Relaxed structures from a DFT study of Al substituting for Si at the Σ9 (221)[1-10] symmetric tilt grain boundary in fluorite CoSi2

They can include metastable forms and reference structures, such as a clean host or a free molecule. Learned potentials proposed many of the starting structures, and made any amorphous part.

A slab (AlCo84Si167), relaxed in r2SCAN with the first 42 atoms held:
252
Lattice="11.276 0 0 0 11.276 0 0 0 37.57" pbc="T T F"
Si 0.838 6.887 16.794
Si 4.597 6.887 16.794
Si 8.356 6.887 16.794
Si 2.748 1.218 16.913
Si 6.507 1.218 16.913
Si 10.266 1.218 16.913
Co 0.875 2.453 17.428
Co 4.633 2.453 17.428
Co 8.392 2.453 17.428
Si 2.754 3.601 17.701
Si 6.513 3.601 17.701
Si 10.271 3.601 17.701
Si 0.875 9.292 17.97
Si 4.634 9.292 17.97
Si 8.392 9.292 17.97
Co 2.731 10.625 18.199
Co 6.49 10.625 18.199
Co 10.249 10.625 18.199
Si 0.838 0.519 18.541
Si 4.596 0.519 18.541
Si 8.355 0.519 18.541
Si 1.045 6.157 19.025
Si 4.804 6.157 19.025
Si 8.562 6.157 19.025
Co 2.91 4.987 19.367
Co 6.669 4.987 19.367
Co 10.427 4.987 19.367
Si 1.008 3.654 19.596
Si 4.766 3.654 19.596
Si 8.525 3.654 19.596
Si 2.888 9.239 19.865
Si 6.646 9.239 19.865
Si 10.405 9.239 19.865
Co 1.008 8.091 20.138
Co 4.767 8.091 20.138
Co 8.525 8.091 20.138
Si 2.893 6.856 20.653
Si 6.652 6.856 20.653
Si 10.41 6.856 20.653
Si 1.044 1.249 20.772
Si 4.803 1.249 20.772
Si 8.562 1.249 20.772
Si 2.747 5.024 6.491
Si 6.506 5.024 6.491
Si 10.265 5.024 6.491
Co 0.867 6.328 6.803
Co 4.626 6.328 6.803
Co 8.385 6.328 6.803
Si 2.747 7.515 7.316
Si 6.506 7.515 7.316
Si 10.264 7.515 7.316
Si 0.867 1.932 7.374
Si 4.626 1.932 7.374
Si 8.384 1.932 7.374
Co 2.746 3.15 7.702
Co 6.504 3.15 7.702
Co 10.263 3.15 7.702
Si 0.866 4.425 8.098
Si 4.625 4.425 8.098
Si 8.384 4.425 8.098
Si 2.746 10.045 8.156
Si 6.504 10.045 8.156
Si 10.263 10.045 8.156
Co 0.866 11.248 8.527
Co 4.625 11.248 8.527
Co 8.383 11.248 8.527
Si 2.745 1.25 8.994
Si 6.504 1.25 8.993
Si 10.263 1.25 8.994
Si 0.868 6.908 9.007
Si 4.627 6.908 9.007
Si 8.386 6.908 9.007
Co 2.747 8.148 9.488
Co 6.506 8.148 9.488
Co 10.265 8.148 9.488
Si 2.745 3.777 9.895
Si 6.504 3.777 9.895
Si 10.263 3.777 9.895
Si 0.867 9.398 9.898
Si 4.625 9.398 9.898
Si 8.384 9.398 9.898
Co 0.865 5.031 10.33
Co 4.624 5.031 10.33
Co 8.383 5.031 10.33
Si 0.863 0.62 10.741
Si 4.622 0.62 10.741
Si 8.381 0.62 10.741
Si 2.743 6.264 10.803
Si 6.502 6.264 10.803
Si 10.261 6.264 10.803
Co 2.742 1.88 11.198
Co 6.5 1.88 11.198
Co 10.259 1.88 11.198
Si 0.861 3.137 11.652
Si 4.62 3.137 11.652
Si 8.378 3.137 11.652
Si 2.74 8.77 11.698
Si 6.499 8.77 11.698
Si 10.258 8.77 11.698
Co 0.862 10.028 12.105
Co 4.62 10.028 12.105
Co 8.379 10.028 12.105
Si 2.741 0.001 12.517
Si 6.499 0.001 12.517
Si 10.258 0.001 12.517
Si 0.86 5.641 12.554
Si 4.619 5.641 12.554
Si 8.377 5.641 12.554
Co 2.738 6.886 13.026
Co 6.497 6.886 13.026
Co 10.256 6.886 13.026
Si 2.738 2.519 13.41
Si 6.497 2.519 13.41
Si 10.255 2.519 13.41
Si 0.857 8.155 13.439
Si 4.616 8.155 13.439
Si 8.374 8.155 13.439
Co 0.857 3.772 13.886
Co 4.615 3.772 13.886
Co 8.374 3.772 13.886
Si 0.859 10.637 14.316
Si 4.618 10.637 14.316
Si 8.376 10.637 14.316
Si 2.734 5.017 14.365
Si 6.493 5.017 14.365
Si 10.251 5.017 14.365
Co 2.738 0.627 14.717
Co 6.497 0.627 14.717
Co 10.255 0.627 14.717
Si 0.858 1.861 15.167
Si 4.617 1.861 15.167
Si 8.375 1.861 15.167
Si 2.726 7.503 15.214
Si 6.485 7.503 15.214
Si 10.244 7.503 15.214
Co 0.852 8.763 15.686
Co 4.61 8.762 15.686
Co 8.369 8.762 15.686
Si 2.732 10.016 16.049
Si 6.491 10.016 16.049
Si 10.25 10.016 16.049
Si 0.854 4.34 16.06
Si 4.613 4.34 16.06
Si 8.372 4.34 16.06
Co 2.722 5.63 16.668
Co 6.481 5.629 16.668
Co 10.239 5.629 16.668
Co 2.921 11.267 20.899
Co 6.68 11.267 20.898
Co 10.439 11.266 20.899
Si 2.909 4.379 21.517
Si 6.668 4.378 21.517
Si 10.427 4.379 21.517
Si 1.032 9.976 21.509
Si 4.79 9.977 21.507
Si 8.548 9.977 21.507
Co 1.033 3.125 21.878
Co 4.791 3.125 21.88
Co 8.551 3.125 21.88
Si 6.677 1.866 22.349
Si 2.918 1.865 22.351
Si 10.435 1.865 22.351
Si 1.027 7.5 22.398
Si 4.786 7.5 22.399
Si 8.544 7.5 22.399
Co 2.908 6.266 22.849
Co 6.666 6.265 22.85
Co 10.424 6.266 22.849
Si 1.03 5 23.245
Si 4.788 5 23.249
Si 8.547 5 23.249
Si 2.914 10.654 23.2
Si 6.672 10.655 23.2
Si 10.431 10.654 23.2
Co 1.035 9.408 23.684
Co 4.795 9.409 23.681
Co 8.552 9.409 23.682
Si 1.037 2.515 24.123
Si 4.796 2.517 24.125
Si 8.554 2.517 24.125
Si 2.915 8.157 24.156
Si 6.673 8.156 24.157
Si 10.431 8.157 24.156
Co 2.916 1.247 24.539
Co 6.675 1.249 24.538
Co 10.434 1.248 24.539
Si 1.037 0.005 25.011
Si 4.796 0.004 25.011
Si 8.555 0.004 25.01
Si 2.915 5.641 25.049
Si 10.435 5.641 25.049
Si 6.675 5.641 25.052
Co 1.038 4.39 25.454
Co 4.795 4.393 25.459
Co 8.557 4.393 25.46
Si 2.918 3.133 25.862
Si 6.677 3.136 25.863
Si 10.435 3.133 25.862
Si 1.038 8.772 25.919
Si 4.798 8.777 25.915
Si 8.554 8.777 25.916
Co 2.921 7.518 26.369
Co 6.678 7.519 26.374
Co 10.434 7.519 26.37
Si 2.922 0.625 26.762
Si 6.679 0.626 26.757
Si 10.436 0.625 26.763
Si 1.04 6.263 26.819
Si 4.799 6.258 26.828
Si 8.557 6.258 26.828
Co 1.042 10.671 27.237
Co 4.804 10.672 27.238
Co 8.556 10.673 27.237
Si 1.043 3.743 27.651
Si 4.805 3.76 27.668
Si 8.558 3.76 27.668
Si 2.919 9.419 27.659
Si 6.681 9.418 27.671
Si 10.441 9.419 27.659
Co 2.925 2.506 28.069
Co 6.682 2.502 28.064
Co 10.441 2.507 28.069
Si 1.045 1.273 28.56
Si 4.804 1.276 28.56
Si 8.562 1.276 28.56
Si 2.923 6.885 28.591
Si 6.68 6.89 28.58
Si 10.438 6.885 28.592
Co 1.042 5.569 29.002
Co 4.813 5.604 29.038
Co 8.548 5.604 29.038
Si 2.929 4.408 29.416
Si 6.681 4.391 29.419
Si 10.433 4.408 29.416
Si 1.044 10.072 29.487
Si 4.82 10.089 29.472
Si 8.542 10.089 29.471
Co 2.965 8.829 29.847
Co 10.397 8.83 29.847
Co 6.681 8.8 29.867
Si 4.802 7.567 30.183
Si 8.561 7.568 30.183
Si 2.928 1.907 30.254
Si 6.682 1.905 30.252
Si 10.437 1.907 30.255
Al 1.043 7.544 30.311
Co 1.044 0.725 30.764
Co 4.806 0.71 30.766
Co 8.558 0.71 30.766
Si 2.921 10.688 31.07
Si 6.682 10.682 31.087
Si 10.444 10.688 31.069

A slab (AlCo84Si167), relaxed in r2SCAN with the first 42 atoms held:
252
Lattice="11.276 0 0 0 11.276 0 0 0 37.57" pbc="T T F"
Si 0.838 6.887 16.794
Si 4.597 6.887 16.794
Si 8.356 6.887 16.794
Si 2.748 1.218 16.913
Si 6.507 1.218 16.913
Si 10.266 1.218 16.913
Co 0.875 2.453 17.428
Co 4.633 2.453 17.428
Co 8.392 2.453 17.428
Si 2.754 3.601 17.701
Si 6.513 3.601 17.701
Si 10.271 3.601 17.701
Si 0.875 9.292 17.97
Si 4.634 9.292 17.97
Si 8.392 9.292 17.97
Co 2.731 10.625 18.199
Co 6.49 10.625 18.199
Co 10.249 10.625 18.199
Si 0.838 0.519 18.541
Si 4.596 0.519 18.541
Si 8.355 0.519 18.541
Si 1.045 6.157 19.025
Si 4.804 6.157 19.025
Si 8.562 6.157 19.025
Co 2.91 4.987 19.367
Co 6.669 4.987 19.367
Co 10.427 4.987 19.367
Si 1.008 3.654 19.596
Si 4.766 3.654 19.596
Si 8.525 3.654 19.596
Si 2.888 9.239 19.865
Si 6.646 9.239 19.865
Si 10.405 9.239 19.865
Co 1.008 8.091 20.138
Co 4.767 8.091 20.138
Co 8.525 8.091 20.138
Si 2.893 6.856 20.653
Si 6.652 6.856 20.653
Si 10.41 6.856 20.653
Si 1.044 1.249 20.772
Si 4.803 1.249 20.772
Si 8.562 1.249 20.772
Si 2.749 5.021 6.489
Si 6.507 5.021 6.489
Si 10.266 5.021 6.49
Co 0.868 6.325 6.802
Co 4.627 6.325 6.802
Co 8.386 6.325 6.802
Si 2.748 7.512 7.314
Si 6.507 7.512 7.315
Si 10.266 7.512 7.315
Si 0.868 1.929 7.372
Si 4.627 1.929 7.372
Si 8.386 1.929 7.372
Co 2.747 3.146 7.699
Co 6.506 3.146 7.699
Co 10.264 3.146 7.7
Si 0.868 4.422 8.097
Si 4.626 4.423 8.097
Si 8.385 4.422 8.097
Si 2.747 10.042 8.154
Si 6.506 10.042 8.154
Si 10.264 10.042 8.154
Co 0.867 11.245 8.525
Co 4.626 11.245 8.525
Co 8.384 11.245 8.525
Si 2.747 1.248 8.992
Si 6.505 1.247 8.992
Si 10.264 1.247 8.992
Si 0.869 6.905 9.005
Si 4.628 6.906 9.005
Si 8.387 6.906 9.006
Co 2.749 8.145 9.486
Co 6.507 8.145 9.486
Co 10.266 8.145 9.486
Si 2.746 3.775 9.893
Si 6.505 3.775 9.892
Si 10.264 3.775 9.893
Si 0.868 9.396 9.896
Si 4.626 9.396 9.896
Si 8.385 9.396 9.896
Co 0.866 5.029 10.328
Co 4.625 5.029 10.328
Co 8.384 5.029 10.328
Si 0.864 0.617 10.739
Si 4.623 0.617 10.739
Si 8.382 0.617 10.739
Si 2.744 6.261 10.801
Si 6.503 6.261 10.802
Si 10.262 6.261 10.801
Co 2.743 1.878 11.197
Co 6.501 1.878 11.196
Co 10.26 1.877 11.196
Si 0.862 3.135 11.651
Si 4.621 3.135 11.65
Si 8.379 3.135 11.651
Si 2.741 8.768 11.696
Si 6.5 8.768 11.696
Si 10.258 8.768 11.696
Co 0.862 10.027 12.104
Co 4.621 10.027 12.104
Co 8.38 10.027 12.104
Si 2.741 0 12.517
Si 6.5 0 12.517
Si 10.259 -0.001 12.517
Si 0.861 5.64 12.552
Si 4.619 5.64 12.552
Si 8.378 5.64 12.552
Co 2.739 6.885 13.024
Co 6.498 6.885 13.025
Co 10.257 6.885 13.024
Si 2.739 2.518 13.409
Si 6.497 2.518 13.409
Si 10.256 2.518 13.409
Si 0.858 8.154 13.439
Si 4.616 8.154 13.438
Si 8.375 8.153 13.439
Co 0.857 3.77 13.884
Co 4.616 3.77 13.884
Co 8.374 3.77 13.884
Si 0.859 10.637 14.315
Si 4.618 10.637 14.315
Si 8.377 10.637 14.315
Si 2.735 5.016 14.363
Si 6.493 5.016 14.364
Si 10.252 5.016 14.363
Co 2.738 0.626 14.717
Co 6.497 0.626 14.716
Co 10.256 0.626 14.717
Si 0.858 1.86 15.167
Si 4.617 1.86 15.167
Si 8.376 1.86 15.166
Si 2.727 7.503 15.213
Si 6.485 7.503 15.214
Si 10.244 7.503 15.213
Co 0.852 8.763 15.686
Co 4.61 8.763 15.686
Co 8.369 8.762 15.686
Si 2.733 10.015 16.048
Si 6.491 10.015 16.049
Si 10.25 10.015 16.049
Si 0.855 4.339 16.058
Si 4.613 4.339 16.058
Si 8.372 4.339 16.058
Co 2.722 5.628 16.662
Co 6.482 5.628 16.664
Co 10.239 5.628 16.663
Co 2.921 11.267 20.915
Co 6.681 11.267 20.895
Co 10.437 11.265 20.898
Si 2.908 4.375 21.519
Si 6.666 4.377 21.517
Si 10.43 4.376 21.517
Si 1.033 9.976 21.506
Si 4.79 9.976 21.504
Si 8.547 9.974 21.507
Co 1.034 3.123 21.883
Co 4.791 3.124 21.882
Co 8.552 3.126 21.874
Si 6.677 1.867 22.345
Si 10.436 1.865 22.348
Si 2.918 1.865 22.374
Si 1.03 7.495 22.398
Si 4.783 7.493 22.397
Si 8.543 7.492 22.398
Co 2.905 6.259 22.845
Co 6.663 6.261 22.848
Co 10.43 6.26 22.849
Si 8.547 5 23.244
Si 10.43 10.649 23.2
Si 2.916 10.664 23.218
Si 6.672 10.652 23.196
Si 1.032 4.99 23.275
Si 4.785 4.993 23.266
Co 1.039 9.407 23.679
Co 4.795 9.405 23.674
Co 8.547 9.401 23.683
Si 1.041 2.518 24.129
Si 4.792 2.521 24.129
Si 8.558 2.52 24.115
Si 10.432 8.155 24.145
Si 2.916 8.147 24.16
Si 6.669 8.142 24.171
Co 10.434 1.247 24.533
Co 6.678 1.251 24.529
Co 2.918 1.267 24.588
Si 1.037 0.005 24.994
Si 4.802 0.003 24.986
Si 8.557 -0.001 25.002
Si 2.913 5.628 25.039
Si 6.657 5.632 25.046
Si 10.449 5.632 25.05
Co 1.06 4.363 25.499
Co 4.775 4.376 25.485
Co 8.553 4.397 25.45
Si 6.687 3.132 25.849
Si 10.428 3.132 25.85
Si 4.793 8.748 25.893
Si 1.048 8.762 25.905
Si 8.534 8.76 25.912
Si 2.918 3.103 25.999
Co 2.928 7.488 26.373
Co 6.655 7.488 26.398
Co 10.429 7.528 26.352
Si 6.694 0.616 26.743
Si 2.927 0.646 26.809
Si 10.434 0.625 26.759
Si 1.026 6.266 26.81
Si 8.554 6.261 26.822
Si 4.792 6.231 26.876
Co 4.807 10.64 27.184
Co 1.051 10.669 27.208
Co 8.558 10.655 27.231
Si 4.826 3.755 27.629
Si 2.925 9.406 27.642
Si 1.04 3.764 27.704
Si 8.57 3.796 27.658
Si 6.683 9.402 27.669
Si 10.446 9.422 27.662
Co 6.708 2.51 28.045
Co 10.429 2.525 28.049
Co 2.965 2.503 28.329
Si 4.861 1.224 28.434
Si 1.026 1.283 28.504
Si 8.585 1.268 28.522
Si 2.926 6.886 28.581
Si 6.652 6.883 28.616
Si 10.393 6.954 28.567
Co 8.556 5.65 29.049
Co 0.959 5.689 29.025
Co 4.782 5.512 29.162
Si 6.773 4.387 29.439
Si 10.421 4.405 29.394
Si 2.728 4.52 29.408
Si 1.069 10.086 29.433
Si 4.795 10.079 29.424
Si 8.551 10.079 29.459
Co 2.936 8.8 29.842
Co 6.656 8.822 29.881
Co 10.448 8.853 29.879
Si 1.048 7.62 30.179
Si 4.784 7.576 30.209
Si 8.562 7.605 30.207
Si 6.771 1.909 30.298
Si 10.465 1.909 30.255
Al 4.591 3.22 30.287
Co 4.749 0.825 30.612
Co 1.136 0.738 30.662
Co 8.595 0.698 30.718
Si 2.972 10.722 30.981
Si 6.615 10.789 31.018
Si 10.543 10.791 31.024

A slab (AlCo84Si167), relaxed in r2SCAN with the first 42 atoms held:
252
Lattice="11.276 0 0 0 11.276 0 0 0 37.57" pbc="T T F"
Si 0.838 6.887 16.794
Si 4.597 6.887 16.794
Si 8.356 6.887 16.794
Si 2.748 1.218 16.913
Si 6.507 1.218 16.913
Si 10.266 1.218 16.913
Co 0.875 2.453 17.428
Co 4.633 2.453 17.428
Co 8.392 2.453 17.428
Si 2.754 3.601 17.701
Si 6.513 3.601 17.701
Si 10.271 3.601 17.701
Si 0.875 9.292 17.97
Si 4.634 9.292 17.97
Si 8.392 9.292 17.97
Co 2.731 10.625 18.199
Co 6.49 10.625 18.199
Co 10.249 10.625 18.199
Si 0.838 0.519 18.541
Si 4.596 0.519 18.541
Si 8.355 0.519 18.541
Si 1.045 6.157 19.025
Si 4.804 6.157 19.025
Si 8.562 6.157 19.025
Co 2.91 4.987 19.367
Co 6.669 4.987 19.367
Co 10.427 4.987 19.367
Si 1.008 3.654 19.596
Si 4.766 3.654 19.596
Si 8.525 3.654 19.596
Si 2.888 9.239 19.865
Si 6.646 9.239 19.865
Si 10.405 9.239 19.865
Co 1.008 8.091 20.138
Co 4.767 8.091 20.138
Co 8.525 8.091 20.138
Si 2.893 6.856 20.653
Si 6.652 6.856 20.653
Si 10.41 6.856 20.653
Si 1.044 1.249 20.772
Si 4.803 1.249 20.772
Si 8.562 1.249 20.772
Si 2.747 5.024 6.492
Si 6.506 5.024 6.492
Si 10.265 5.024 6.492
Co 0.867 6.328 6.804
Co 4.626 6.328 6.804
Co 8.385 6.328 6.803
Si 2.747 7.515 7.316
Si 6.506 7.515 7.316
Si 10.264 7.515 7.316
Si 0.867 1.931 7.375
Si 4.626 1.932 7.375
Si 8.384 1.932 7.375
Co 2.746 3.15 7.702
Co 6.504 3.149 7.702
Co 10.263 3.149 7.702
Si 0.867 4.425 8.098
Si 4.625 4.425 8.098
Si 8.384 4.425 8.098
Si 2.746 10.045 8.156
Si 6.505 10.045 8.156
Si 10.263 10.045 8.156
Co 0.866 11.248 8.527
Co 4.625 11.248 8.527
Co 8.383 11.248 8.527
Si 2.745 1.25 8.994
Si 6.504 1.25 8.994
Si 10.263 1.25 8.994
Si 0.868 6.908 9.007
Si 4.627 6.908 9.007
Si 8.386 6.908 9.007
Co 2.748 8.147 9.487
Co 6.506 8.147 9.488
Co 10.265 8.147 9.488
Si 2.745 3.777 9.895
Si 6.504 3.777 9.895
Si 10.263 3.777 9.895
Si 0.867 9.398 9.898
Si 4.625 9.398 9.898
Si 8.384 9.398 9.898
Co 0.865 5.031 10.33
Co 4.624 5.031 10.33
Co 8.383 5.031 10.33
Si 0.863 0.62 10.741
Si 4.622 0.62 10.741
Si 8.381 0.62 10.741
Si 2.743 6.264 10.803
Si 6.502 6.264 10.803
Si 10.261 6.264 10.803
Co 2.742 1.88 11.199
Co 6.5 1.88 11.198
Co 10.259 1.88 11.198
Si 0.861 3.137 11.652
Si 4.62 3.137 11.652
Si 8.379 3.137 11.652
Si 2.74 8.769 11.698
Si 6.499 8.769 11.698
Si 10.258 8.769 11.698
Co 0.862 10.028 12.105
Co 4.62 10.028 12.105
Co 8.379 10.028 12.105
Si 2.741 0.001 12.517
Si 6.499 0.001 12.517
Si 10.258 0.001 12.517
Si 0.86 5.641 12.554
Si 4.619 5.641 12.554
Si 8.377 5.641 12.554
Co 2.738 6.886 13.026
Co 6.497 6.886 13.026
Co 10.256 6.886 13.026
Si 2.738 2.519 13.411
Si 6.497 2.519 13.41
Si 10.255 2.519 13.41
Si 0.857 8.155 13.44
Si 4.616 8.155 13.44
Si 8.374 8.155 13.44
Co 0.856 3.772 13.886
Co 4.615 3.772 13.886
Co 8.374 3.772 13.886
Si 0.859 10.637 14.316
Si 4.617 10.637 14.316
Si 8.376 10.637 14.316
Si 2.734 5.017 14.365
Si 6.493 5.017 14.365
Si 10.251 5.017 14.365
Co 2.738 0.627 14.717
Co 6.497 0.627 14.717
Co 10.255 0.627 14.717
Si 0.858 1.861 15.167
Si 4.617 1.861 15.167
Si 8.375 1.861 15.167
Si 2.726 7.503 15.214
Si 6.485 7.503 15.214
Si 10.244 7.503 15.214
Co 0.851 8.762 15.686
Co 4.61 8.763 15.686
Co 8.369 8.762 15.686
Si 2.732 10.015 16.049
Si 6.491 10.016 16.049
Si 10.25 10.016 16.049
Si 0.854 4.34 16.06
Si 4.613 4.34 16.06
Si 8.372 4.34 16.06
Co 2.722 5.629 16.668
Co 6.481 5.629 16.668
Co 10.239 5.629 16.669
Co 2.921 11.267 20.898
Co 6.681 11.268 20.897
Co 10.438 11.268 20.897
Si 2.91 4.378 21.517
Si 6.668 4.378 21.517
Si 10.427 4.378 21.517
Si 1.03 9.978 21.505
Si 4.791 9.978 21.505
Si 8.549 9.977 21.505
Co 1.033 3.124 21.879
Co 4.791 3.124 21.879
Co 8.55 3.126 21.88
Si 2.918 1.865 22.352
Si 6.677 1.866 22.35
Si 10.435 1.866 22.35
Si 1.025 7.499 22.398
Si 4.788 7.499 22.398
Si 8.544 7.498 22.399
Co 2.907 6.266 22.849
Co 6.665 6.265 22.85
Co 10.425 6.265 22.85
Si 2.914 10.655 23.198
Si 6.674 10.655 23.199
Si 10.43 10.655 23.199
Si 1.029 4.999 23.25
Si 4.788 4.999 23.25
Si 8.547 5 23.25
Co 1.033 9.411 23.679
Co 4.796 9.411 23.678
Co 8.552 9.409 23.678
Si 1.037 2.514 24.125
Si 4.796 2.514 24.125
Si 8.554 2.519 24.127
Si 2.914 8.166 24.134
Si 6.673 8.158 24.157
Si 10.431 8.158 24.157
Co 2.917 1.245 24.54
Co 6.677 1.247 24.538
Co 10.432 1.247 24.538
Si 1.036 0.002 25.014
Si 4.798 0.002 25.014
Si 8.555 0.002 25.011
Si 2.916 5.633 25.05
Si 6.673 5.642 25.052
Si 10.435 5.642 25.052
Co 1.036 4.386 25.459
Co 4.798 4.386 25.459
Co 8.555 4.395 25.463
Si 2.918 3.132 25.861
Si 6.677 3.132 25.863
Si 10.434 3.132 25.862
Si 1.034 8.777 25.916
Si 4.8 8.777 25.916
Si 8.556 8.778 25.913
Co 2.919 7.531 26.323
Co 6.682 7.521 26.371
Co 10.431 7.521 26.371
Si 2.921 0.617 26.763
Si 6.679 0.623 26.759
Si 10.438 0.624 26.76
Si 1.034 6.254 26.829
Si 4.805 6.254 26.829
Si 8.557 6.26 26.829
Co 1.038 10.668 27.24
Co 4.805 10.668 27.24
Co 8.56 10.669 27.237
Si 1.043 3.758 27.67
Si 4.803 3.758 27.669
Si 8.561 3.763 27.671
Si 2.922 9.416 27.679
Si 6.683 9.416 27.674
Si 10.438 9.416 27.674
Co 2.924 2.502 28.059
Co 6.686 2.504 28.065
Co 10.438 2.504 28.065
Si 1.045 1.275 28.557
Si 4.803 1.275 28.557
Si 8.563 1.271 28.558
Al 2.921 6.868 28.603
Si 6.683 6.898 28.579
Si 10.436 6.899 28.579
Co 8.559 5.617 29.049
Co 0.985 5.579 29.061
Co 4.857 5.579 29.061
Si 2.921 4.387 29.42
Si 6.714 4.377 29.43
Si 10.406 4.377 29.432
Si 1.041 10.081 29.477
Si 4.804 10.08 29.477
Si 8.56 10.08 29.473
Co 2.922 8.838 29.903
Co 6.685 8.805 29.872
Co 10.435 8.805 29.872
Si 1.026 7.587 30.195
Si 4.819 7.588 30.193
Si 8.56 7.582 30.191
Si 2.924 1.918 30.256
Si 6.686 1.904 30.251
Si 10.438 1.905 30.252
Co 1.038 0.715 30.762
Co 4.809 0.714 30.762
Co 8.561 0.709 30.765
Si 2.924 10.715 31.081
Si 6.684 10.688 31.076
Si 10.439 10.688 31.076
